Relaxed crystal structures

UCu4Au (F-43m), relaxed in r2SCAN:
{"group": "F-43m", "cell": {"a": 7.128}, "sites": [["U", "4a", 0, 0, 0], ["Cu", "16e", 0.6237, 0.6237, 0.6237], ["Au", "4c", 0.25, 0.25, 0.25]]}

UAu2In (Fm-3m), relaxed in r2SCAN:
{"group": "Fm-3m", "cell": {"a": 7.054}, "sites": [["U", "4a", 0, 0, 0], ["In", "4b", 0.5, 0.5, 0.5], ["Au", "8c", 0.25, 0.25, 0.25]]}

UAu2Sn (I4/mmm), relaxed in r2SCAN:
{"group": "I4/mmm", "cell": {"a": 4.896, "c": 7.413}, "sites": [["U", "2a", 0, 0, 0], ["Au", "4d", 0, 0.5, 0.25], ["Sn", "2b", 0, 0, 0.5]]}

YAu2Sn (Fm-3m), no spin, relaxed in r2SCAN:
{"group": "Fm-3m", "cell": {"a": 6.998}, "sites": [["Y", "4a", 0, 0, 0], ["Au", "8c", 0.25, 0.25, 0.25], ["Sn", "4b", 0.5, 0.5, 0.5]]}

UAuBi2 (P4/nmm), relaxed in r2SCAN:
{"group": "P4/nmm", "origin": 2, "cell": {"a": 4.677, "c": 9.809}, "sites": [["U", "2c", 0.25, 0.25, 0.269], ["Au", "2b", 0.75, 0.25, 0.5], ["Bi", "2a", 0.75, 0.25, 0], ["Bi", "2c", 0.25, 0.25, 0.6924]]}

UAu2Pb (I4/mmm), relaxed in r2SCAN:
{"group": "I4/mmm", "cell": {"a": 4.97, "c": 7.523}, "sites": [["U", "2a", 0, 0, 0], ["Au", "4d", 0, 0.5, 0.25], ["Pb", "2b", 0, 0, 0.5]]}

UAu4Zn2 (I4/mmm), relaxed in r2SCAN:
{"group": "I4/mmm", "cell": {"a": 6.984, "c": 5.295}, "sites": [["U", "2a", 0, 0, 0], ["Zn", "4d", 0, 0.5, 0.25], ["Au", "8h", 0.3013, 0.3013, 0]]}

UAu4Cd2 (I4/mmm), relaxed in r2SCAN:
{"group": "I4/mmm", "cell": {"a": 7.151, "c": 5.554}, "sites": [["U", "2a", 0, 0, 0], ["Cd", "4d", 0, 0.5, 0.25], ["Au", "8h", 0.3035, 0.3035, 0]]}

UAu2Si2 (I4/mmm), relaxed in r2SCAN:
{"group": "I4/mmm", "cell": {"a": 4.251, "c": 10.373}, "sites": [["U", "2a", 0, 0, 0], ["Au", "4d", 0, 0.5, 0.25], ["Si", "4e", 0, 0, 0.3885]]}

UAu2Pb (P63/mmc), relaxed in r2SCAN:
{"group": "P6_3/mmc", "cell": {"a": 4.877, "c": 9.29}, "sites": [["U", "2c", "1/3", "2/3", 0.25], ["Pb", "2a", 0, 0, 0], ["Au", "4f", "1/3", "2/3", 0.6008]]}

UAu2Pb (P4/mmm), relaxed in r2SCAN:
{"group": "P4/mmm", "cell": {"a": 4.764, "c": 4.157}, "sites": [["U", "1a", 0, 0, 0], ["Au", "2e", 0, 0.5, 0.5], ["Pb", "1c", 0.5, 0.5, 0]]}
